Relaxed crystal structures

Gd2Si2O7 (P-1), relaxed in r2SCAN:
{"group": "P-1", "cell": {"a": 6.679, "b": 6.713, "c": 12.137, "alpha": 94.05, "beta": 90.74, "gamma": 91.53}, "sites": [["Gd", "2i", 0.0518, 0.3267, 0.1165], ["Gd", "2i", 0.118, 0.0873, 0.3598], ["Gd", "2i", 0.3317, 0.8254, 0.1068], ["Gd", "2i", 0.3659, 0.2313, 0.6312], ["Si", "2i", 0.1476, 0.6244, 0.3839], ["Si", "2i", 0.1528, 0.151, 0.8834], ["Si", "2i", 0.3754, 0.7308, 0.5955], ["Si", "2i", 0.4883, 0.67, 0.8248], ["O", "2i", 0.0007, 0.6667, 0.0819], ["O", "2i", 0.0025, 0.9904, 0.8149], ["O", "2i", 0.0328, 0.2322, 0.5721], ["O", "2i", 0.0773, 0.419, 0.3164], ["O", "2i", 0.2276, 0.91, 0.6215], ["O", "2i", 0.2329, 0.0869, 0.0016], ["O", "2i", 0.2894, 0.7759, 0.3157], ["O", "2i", 0.2888, 0.5757, 0.493], ["O", "2i", 0.3028, 0.7101, 0.9059], ["O", "2i", 0.3431, 0.2142, 0.8127], ["O", "2i", 0.3588, 0.4867, 0.1277], ["O", "2i", 0.3784, 0.1376, 0.2093], ["O", "2i", 0.3991, 0.5801, 0.6968], ["O", "2i", 0.4168, 0.173, 0.4453]]}

Ac2Si2S7 (P-1), relaxed in r2SCAN:
{"group": "P-1", "cell": {"a": 8.402, "b": 8.717, "c": 15.477, "alpha": 92.93, "beta": 89.37, "gamma": 90.58}, "sites": [["Ac", "2i", 0.074, 0.3222, 0.1163], ["Ac", "2i", 0.1108, 0.0766, 0.3574], ["Ac", "2i", 0.3512, 0.8303, 0.0989], ["Ac", "2i", 0.3752, 0.2721, 0.6161], ["Si", "2i", 0.1516, 0.6332, 0.3875], ["Si", "2i", 0.1553, 0.1634, 0.882], ["Si", "2i", 0.3759, 0.7483, 0.5972], ["Si", "2i", 0.4844, 0.677, 0.8248], ["S", "2i", 0.0119, 0.6635, 0.0747], ["S", "2i", -0.0134, 1.0007, 0.8278], ["S", "2i", 0.0278, 0.2195, 0.5593], ["S", "2i", 0.0704, 0.4292, 0.3259], ["S", "2i", 0.2342, 0.9364, 0.6221], ["S", "2i", 0.2843, 0.1153, -0.0057], ["S", "2i", 0.2948, 0.7777, 0.3107], ["S", "2i", 0.3135, 0.5738, 0.4941], ["S", "2i", 0.2919, 0.7287, 0.9064], ["S", "2i", 0.3379, 0.2326, 0.8003], ["S", "2i", 0.375, 0.4925, 0.1241], ["S", "2i", 0.3607, 0.1406, 0.207], ["S", "2i", 0.381, 0.5903, 0.6996], ["S", "2i", 0.4078, 0.1548, 0.4397]]}

Sc2Si2S7 (P21/c), relaxed in r2SCAN:
{"group": "P2_1/c", "cell": {"a": 8.053, "b": 10.145, "c": 11.484, "beta": 101.15}, "sites": [["Sc", "4e", 0.1481, 0.1211, 0.4679], ["Sc", "4e", 0.3016, 0.3937, 0.6809], ["Si", "4e", 0.3485, 0.7439, 0.5408], ["Si", "4e", 0.195, 0.0154, 0.8212], ["S", "4e", 0.597, 0.1217, 0.1077], ["S", "4e", 0.438, 0.1287, 0.4035], ["S", "4e", 0.1422, 0.3722, 0.4655], ["S", "4e", 0.2834, 0.373, 0.1893], ["S", "4e", 0.7135, 0.3656, 0.3232], ["S", "4e", 0.0107, 0.1126, 0.2456], ["S", "4e", 0.8581, 0.3693, 0.0356]]}

Sc2Si2S7 (C2), relaxed in r2SCAN:
{"group": "C2", "cell": {"a": 8.277, "b": 10.504, "c": 5.743, "beta": 102.73}, "sites": [["Sc", "2a", 0, 0.31, 0], ["Sc", "2a", 0, 0.691, 0], ["Si", "4c", 0.2161, 0.0122, 0.4066], ["S", "2b", 0, 0.0907, 0.5], ["S", "4c", 0.396, 0.9993, 0.733], ["S", "4c", 0.2564, 0.1803, 0.2167], ["S", "4c", 0.2252, 0.8444, 0.2111]]}

Ac2Si2S7 (P21/c), relaxed in r2SCAN:
{"group": "P2_1/n", "cell": {"a": 6.602, "b": 10.96, "c": 15.886, "beta": 90.89}, "sites": [["Ac", "4e", 0.7312, 0.8402, 0.7519], ["Ac", "4e", 0.2488, 0.6, 0.5925], ["Si", "4e", 0.7532, 0.2271, 0.0328], ["Si", "4e", 0.7578, 0.4701, 0.1699], ["S", "4e", 0.7551, 0.4206, 0.0394], ["S", "4e", 0.7375, 0.1816, 0.9044], ["S", "4e", 0.0117, 0.1349, 0.0804], ["S", "4e", 0.4958, 0.1371, 0.0812], ["S", "4e", 0.788, 0.6605, 0.178], ["S", "4e", 0.4918, 0.4229, 0.2337], ["S", "4e", 1.0079, 0.4065, 0.2403]]}

Ac2Si2Se7 (P21/c), relaxed in r2SCAN:
{"group": "P2_1/n", "cell": {"a": 7.015, "b": 11.417, "c": 16.624, "beta": 90.67}, "sites": [["Ac", "4e", 0.7307, 0.8371, 0.7539], ["Ac", "4e", 0.2387, 0.5933, 0.5941], ["Si", "4e", 0.7496, 0.2309, 0.0307], ["Si", "4e", 0.7623, 0.4763, 0.1678], ["Se", "4e", 0.7523, 0.4294, 0.0342], ["Se", "4e", 0.7133, 0.181, 0.9006], ["Se", "4e", 0.0119, 0.1356, 0.0762], ["Se", "4e", 0.4887, 0.1396, 0.0813], ["Se", "4e", 0.809, 0.6701, 0.1794], ["Se", "4e", 0.4957, 0.4306, 0.236], ["Se", "4e", 0.0153, 0.4083, 0.2378]]}

Pr2Si2S7 (P21/c), relaxed in r2SCAN:
{"group": "P2_1/n", "cell": {"a": 6.638, "b": 10.545, "c": 15.562, "beta": 89.98}, "sites": [["Pr", "4e", 0.7309, 0.8315, 0.7579], ["Pr", "4e", 0.2324, 0.5883, 0.5946], ["Si", "4e", 0.7397, 0.2384, 0.0268], ["Si", "4e", 0.7686, 0.4878, 0.1682], ["S", "4e", 0.7451, 0.4385, 0.0358], ["S", "4e", 0.6778, 0.1969, 0.8975], ["S", "4e", 0.0006, 0.1413, 0.0672], ["S", "4e", 0.4864, 0.1422, 0.0814], ["S", "4e", 0.8453, 0.6807, 0.1725], ["S", "4e", 0.504, 0.45, 0.2399], ["S", "4e", 0.0138, 0.4117, 0.2364]]}

Ac2Si2S7 (P-1), relaxed in r2SCAN:
{"group": "P-1", "cell": {"a": 8.302, "b": 8.528, "c": 15.28, "alpha": 98.64, "beta": 87.14, "gamma": 90.79}, "sites": [["Ac", "2i", 0.3027, 0.7464, 0.8493], ["Ac", "2i", 0.097, 0.6598, 0.1641], ["Ac", "2i", 0.2141, 0.23, 0.3344], ["Ac", "2i", 0.3765, 0.1492, 0.6471], ["Si", "2i", 0.4386, 0.214, 0.898], ["Si", "2i", 0.1646, 0.1957, 0.0876], ["Si", "2i", 0.7668, 0.4052, 0.4013], ["Si", "2i", 0.8269, 0.203, 0.5894], ["S", "2i", 0.5275, 0.0289, 0.7998], ["S", "2i", 0.291, 0.3568, 0.831], ["S", "2i", 0.623, 0.3339, 0.9676], ["S", "2i", 0.3025, 0.0644, 0.9787], ["S", "2i", 0.0441, 1.0414, 0.1636], ["S", "2i", 0.9965, 0.3434, 0.0426], ["S", "2i", 0.3233, 0.3504, 0.1641], ["S", "2i", 0.9279, 0.4301, 0.2901], ["S", "2i", 0.5996, 0.2325, 0.3461], ["S", "2i", 0.6704, 0.6107, 0.4726], ["S", "2i", 0.9361, 0.3001, 0.4788], ["S", "2i", 0.0068, 0.1133, 0.6603], ["S", "2i", 0.6795, 0.006, 0.5464], ["S", "2i", 0.6855, 0.3701, 0.6728]]}

Pr2Si2S7 (P-1), relaxed in r2SCAN:
{"group": "P-1", "cell": {"a": 8.031, "b": 8.415, "c": 14.975, "alpha": 98.11, "beta": 86.24, "gamma": 90.65}, "sites": [["Pr", "2i", 0.3029, 0.7487, 0.8479], ["Pr", "2i", 0.0904, 0.6487, 0.1666], ["Pr", "2i", 0.2005, 0.1936, 0.3227], ["Pr", "2i", 0.3856, 0.1438, 0.6459], ["Si", "2i", 0.4428, 0.2177, 0.8948], ["Si", "2i", 0.1638, 0.1911, 0.0864], ["Si", "2i", 0.7632, 0.407, 0.397], ["Si", "2i", 0.8316, 0.2041, 0.5881], ["S", "2i", 0.5285, 0.0253, 0.7959], ["S", "2i", 0.2934, 0.3618, 0.8246], ["S", "2i", 0.6323, 0.3344, 0.9659], ["S", "2i", 0.3041, 0.0598, 0.9749], ["S", "2i", 0.0375, 0.0293, 0.1616], ["S", "2i", 0.9926, 0.3451, 0.0433], ["S", "2i", 0.325, 0.3437, 0.1661], ["S", "2i", 0.9367, 0.4146, 0.2818], ["S", "2i", 0.593, 0.2307, 0.3428], ["S", "2i", 0.6694, 0.6183, 0.4663], ["S", "2i", 0.9429, 0.3023, 0.474], ["S", "2i", 0.0161, 0.1168, 0.6626], ["S", "2i", 0.6845, 0.0019, 0.5446], ["S", "2i", 0.6832, 0.3644, 0.677]]}

Ac2Si2S7 (P-1), relaxed in HSE06:
{"group": "P-1", "cell": {"a": 8.288, "b": 8.535, "c": 15.231, "alpha": 98.6, "beta": 87.32, "gamma": 90.68}, "sites": [["Ac", "2i", 0.302, 0.7467, 0.8493], ["Ac", "2i", 0.0955, 0.6585, 0.1644], ["Ac", "2i", 0.2132, 0.2293, 0.334], ["Ac", "2i", 0.3767, 0.1485, 0.6469], ["Si", "2i", 0.4376, 0.2137, 0.8978], ["Si", "2i", 0.1648, 0.197, 0.088], ["Si", "2i", 0.766, 0.4053, 0.4013], ["Si", "2i", 0.827, 0.2021, 0.5896], ["S", "2i", 0.5224, 0.0262, 0.8001], ["S", "2i", 0.2912, 0.3568, 0.83], ["S", "2i", 0.6241, 0.3321, 0.9667], ["S", "2i", 0.3012, 0.0655, 0.9785], ["S", "2i", 0.0456, 0.043, 0.1644], ["S", "2i", 0.9956, 0.3445, 0.0431], ["S", "2i", 0.3231, 0.3515, 0.1647], ["S", "2i", 0.9275, 0.4286, 0.2899], ["S", "2i", 0.5987, 0.2332, 0.3457], ["S", "2i", 0.6708, 0.6114, 0.4725], ["S", "2i", 0.9355, 0.2997, 0.4789], ["S", "2i", 0.0072, 0.1129, 0.6611], ["S", "2i", 0.6791, 0.0055, 0.5469], ["S", "2i", 0.6857, 0.3678, 0.6736]]}

Ce2Si2S7 (P-1), relaxed in r2SCAN:
{"group": "P-1", "cell": {"a": 8.046, "b": 8.43, "c": 14.913, "alpha": 98.34, "beta": 86.42, "gamma": 90.48}, "sites": [["Ce", "2i", 0.301, 0.7476, 0.8479], ["Ce", "2i", 0.092, 0.6493, 0.1666], ["Ce", "2i", 0.2088, 0.2058, 0.3257], ["Ce", "2i", 0.3848, 0.1481, 0.6456], ["Si", "2i", 0.442, 0.2154, 0.8945], ["Si", "2i", 0.1644, 0.1923, 0.0871], ["Si", "2i", 0.7649, 0.4088, 0.3985], ["Si", "2i", 0.8312, 0.2034, 0.5892], ["S", "2i", 0.5265, 0.0236, 0.7944], ["S", "2i", 0.2933, 0.3615, 0.8256], ["S", "2i", 0.6325, 0.3317, 0.9659], ["S", "2i", 0.303, 0.0593, 0.9748], ["S", "2i", 0.0405, 0.0347, 0.1645], ["S", "2i", 0.9929, 0.3457, 0.0434], ["S", "2i", 0.3267, 0.3458, 0.1656], ["S", "2i", 0.9373, 0.4204, 0.2837], ["S", "2i", 0.5958, 0.2336, 0.3427], ["S", "2i", 0.668, 0.6192, 0.4697], ["S", "2i", 0.9422, 0.3019, 0.4752], ["S", "2i", 0.0173, 0.1179, 0.6627], ["S", "2i", 0.6838, 0.0022, 0.5453], ["S", "2i", 0.6817, 0.3654, 0.6772]]}

Ac2Si2S7 (P21/c), relaxed in r2SCAN:
{"group": "P2_1/n", "cell": {"a": 8.099, "b": 8.633, "c": 15.321, "beta": 96.19}, "sites": [["Ac", "4e", 0.2466, 0.7883, 0.8476], ["Ac", "4e", 0.1672, 0.6095, 0.1654], ["Si", "4e", 0.4063, 0.2425, 0.9018], ["Si", "4e", 0.1947, 0.1716, 0.0885], ["S", "4e", 0.4801, 0.1154, 0.7943], ["S", "4e", 0.2303, 0.4027, 0.8423], ["S", "4e", 0.6115, 0.3423, 0.9734], ["S", "4e", 0.2981, 0.0658, 0.979], ["S", "4e", 0.0887, 1.0047, 0.1647], ["S", "4e", 0.0168, 0.3372, 0.0444], ["S", "4e", 0.3823, 0.2951, 0.167]]}

Ac2Si2S7 (Pc), relaxed in r2SCAN:
{"group": "Pc", "cell": {"a": 8.124, "b": 8.689, "c": 16.457, "beta": 112.87}, "sites": [["Ac", "2a", 0, 0.0198, 0], ["Ac", "2a", 0.2124, 0.4492, 0.6994], ["Ac", "2a", 0.601, 0.1523, 0.1874], ["Ac", "2a", 0.6008, 0.3656, 0.5198], ["Si", "2a", 0.1071, 0.0044, 0.7504], ["Si", "2a", 0.1217, 0.4937, 0.9498], ["Si", "2a", 0.5052, 0.0704, 0.942], ["Si", "2a", 0.7252, 0.4145, 0.767], ["S", "2a", 0.2114, 0.1594, 0.1866], ["S", "2a", 0.2453, 0.4037, 0.3746], ["S", "2a", 0.298, 0.1745, 0.8304], ["S", "2a", 0.3286, 0.396, 0.0617], ["S", "2a", 0.3904, 0.0433, 0.521], ["S", "2a", 0.5502, 0.2434, 0.6922], ["S", "2a", 0.5839, 0.426, 0.3103], ["S", "2a", 0.6299, 0.1002, 0.396], ["S", "2a", 0.6934, 0.2316, 0.0184], ["S", "2a", 0.8274, 0.4566, 0.1871], ["S", "2a", 0.9439, 0.311, 0.8766], ["S", "2a", 0.9457, 0.1516, 0.6482], ["S", "2a", 0.9655, 0.0923, 0.3192], ["S", "2a", 0.9922, 0.3544, 0.5062]]}

Ac2Si2S7 (P21/c), relaxed in r2SCAN:
{"group": "P2_1/n", "cell": {"a": 8.401, "b": 8.357, "c": 15.464, "beta": 102.75}, "sites": [["Ac", "4e", 0.7248, 0.286, 0.833], ["Ac", "4e", 0.671, 0.113, 0.1478], ["Si", "4e", 0.1969, 0.4316, 0.8986], ["Si", "4e", 0.2014, 0.1786, 0.0869], ["S", "4e", 1.0038, 0.5112, 0.7937], ["S", "4e", 0.337, 0.2725, 0.8357], ["S", "4e", 0.3261, 0.6138, 0.9738], ["S", "4e", 0.054, 0.3018, 0.9757], ["S", "4e", 0.0486, 0.0603, 0.1577], ["S", "4e", 0.339, 0.9932, 0.0461], ["S", "4e", 0.3662, 0.3355, 0.167]]}
